Relaxed point defects in GeTe2Ba4 (Pbam)

Each is one defect in a periodic cell, named by the atoms that it adds and removes. Nearby atoms may have rearranged, and its site needn't be the most stable one. Unless it was free, the lattice is the bulk crystal's, which may come from another functional.

One Te vacancy (Ba48Ge12Te23), relaxed in r2SCAN+rVV10:
83
Lattice="-8.7074 13.6568 0 0 27.3136 0 17.4148 -13.6568 -15.5415" pbc="T T T"
Ba 16.17 -10.753 -15.529
Ge 13.061 -6.824 -15.538
Ge 8.714 -0.005 -15.539
Ba 16.132 2.904 -15.538
Ba 11.752 3.939 -15.514
Ge 13.044 6.823 -15.522
Ba 14.333 9.726 -15.538
Ba 11.788 17.588 -15.539
Te 12.373 -2.557 -12.951
Ba 10.696 0.606 -12.951
Te 13.742 2.531 -12.951
Ba 6.322 6.179 -12.951
Ba 11.075 7.507 -12.951
Te 8.004 9.39 -12.951
Te 12.365 11.142 -12.951
Ba 6.755 12.978 -12.951
Ba 10.675 14.348 -12.951
Te 13.794 16.209 -12.951
Te 9.406 17.961 -12.951
Ba 6.314 19.808 -12.951
Ba 11.104 21.164 -12.951
Te 8.009 23.011 -12.951
Ba 6.752 26.636 -12.951
Ba 9.986 -2.915 -10.353
Ge 8.714 -0.005 -10.364
Ba 7.463 2.904 -10.373
Ge 4.354 6.833 -10.365
Ba 5.635 9.732 -10.352
Ba 9.988 10.763 -10.36
Ge 8.712 13.665 -10.363
Ba 7.425 16.561 -10.365
Ba 3.044 17.596 -10.388
Ge 4.337 20.48 -10.381
Ba 5.625 23.383 -10.364
Ba 3.08 31.245 -10.364
Te 8.007 -4.311 -7.774
Ba 6.748 -0.675 -7.772
Te 5.066 2.53 -7.789
Ba 6.321 6.148 -7.777
Ba 2.396 7.504 -7.765
Te 8.012 9.356 -7.767
Te 3.657 11.133 -7.768
Ba 6.747 12.983 -7.774
Ba 1.96 14.337 -7.766
Te 5.036 16.189 -7.788
Te 0.701 17.948 -7.76
Ba 6.304 19.798 -7.781
Ba 2.384 21.156 -7.773
Te 3.658 24.789 -7.771
Ba 1.962 27.998 -7.772
Te 0.695 31.618 -7.774
Ba 5.633 -3.931 -5.183
Ba 3.08 3.922 -5.187
Ge 4.357 6.822 -5.177
Ba 5.633 9.726 -5.178
Ba 1.277 10.758 -5.18
Ge -0.004 13.657 -5.178
Ba -1.285 16.558 -5.174
Ba 3.08 17.579 -5.174
Ge 4.357 20.479 -5.184
Ba 1.277 24.414 -5.181
Ge -0.004 27.314 -5.183
Ba -1.285 30.214 -5.187
Ba 1.96 0.68 -2.595
Te 0.701 4.291 -2.601
Ba -2.386 6.148 -2.584
Ba 2.384 7.5 -2.588
Te -0.695 9.356 -2.594
Te -5.05 11.133 -2.593
Ba -1.96 12.983 -2.587
Ba 1.962 14.341 -2.589
Te -3.671 16.189 -2.573
Te 0.695 17.961 -2.587
Ba -2.404 19.798 -2.58
Ba 2.396 21.161 -2.596
Te -0.7 23.003 -2.587
Te -5.049 24.789 -2.59
Ba -1.96 26.638 -2.589
Te -3.641 29.844 -2.572
Ba -3.072 9.732 -0.009
Ba -7.427 24.419 -0.001
Ge -8.702 27.322 0.002
Ba -7.429 38.055 -0.008
